Relaxed crystal structures

ZnGa2SnAs4 (I-42m), relaxed in HSE06+D3:
{"group": "I-42m", "cell": {"a": 5.698, "c": 11.435}, "sites": [["Zn", "2a", 0, 0, 0], ["Ga", "4d", 0, 0.5, 0.25], ["Sn", "2b", 0, 0, 0.5], ["As", "8i", 0.2613, 0.2613, 0.3704]]}

ZnGa2GeAs4 (I-42m), relaxed in HSE06+D3:
{"group": "I-42m", "cell": {"a": 5.617, "c": 11.132}, "sites": [["Zn", "2a", 0, 0, 0], ["Ga", "4d", 0, 0.5, 0.25], ["Ge", "2b", 0, 0, 0.5], ["As", "8i", 0.2485, 0.2485, 0.3756]]}

ZnGa2SiSb4 (I-42m), relaxed in HSE06+D3:
{"group": "I-42m", "cell": {"a": 6.018, "c": 11.913}, "sites": [["Zn", "2a", 0, 0, 0], ["Ga", "4d", 0, 0.5, 0.25], ["Si", "2b", 0, 0, 0.5], ["Sb", "8i", 0.2466, 0.2466, 0.3774]]}

ZnIn2SiSb4 (I-42m), relaxed in HSE06+D3:
{"group": "I-42m", "cell": {"a": 6.207, "c": 12.345}, "sites": [["Zn", "2a", 0, 0, 0], ["In", "4d", 0, 0.5, 0.25], ["Si", "2b", 0, 0, 0.5], ["Sb", "8i", 0.2447, 0.2447, 0.3863]]}

ZnAl2GeSb4 (I-42m), relaxed in HSE06+D3:
{"group": "I-42m", "cell": {"a": 6.071, "c": 12.04}, "sites": [["Zn", "2a", 0, 0, 0], ["Al", "4d", 0, 0.5, 0.25], ["Ge", "2b", 0, 0, 0.5], ["Sb", "8i", 0.2501, 0.2501, 0.3758]]}

Zn2GeSiAs4 (I-42m), relaxed in HSE06+D3:
{"group": "I-42m", "cell": {"a": 5.493, "c": 11.281}, "sites": [["Si", "2a", 0, 0, 0], ["Zn", "4d", 0, 0.5, 0.25], ["Ge", "2b", 0, 0, 0.5], ["As", "8i", 0.2564, 0.2564, 0.3753]]}

ZnGa2SiSb4 (P2221), relaxed in HSE06+D3:
{"group": "P222_1", "cell": {"a": 6.02, "b": 11.948, "c": 5.997}, "sites": [["Zn", "2c", 0, 0.1226, 0.25], ["Si", "2d", 0.5, 0.877, 0.25], ["Ga", "2d", 0.5, 0.3727, 0.25], ["Ga", "2c", 0, 0.6272, 0.25], ["Sb", "2a", 0.2527, 0, 0], ["Sb", "2b", 0.2459, 0.5, 0], ["Sb", "4e", 0.751, 0.245, 0.9966]]}

ZnGa2SiSb4 (Pmn21), relaxed in HSE06+D3:
{"group": "Pmn2_1", "cell": {"a": 8.473, "b": 7.298, "c": 6.973}, "sites": [["Ga", "4b", 0.2522, 0.332, 0], ["Zn", "2a", 0, 0.8411, 0], ["Si", "2a", 0, 0.1728, 0.4985], ["Sb", "4b", 0.2488, 0.33, 0.3766], ["Sb", "2a", 0, 0.1723, 0.8657], ["Sb", "2a", 0, 0.8445, 0.3735]]}
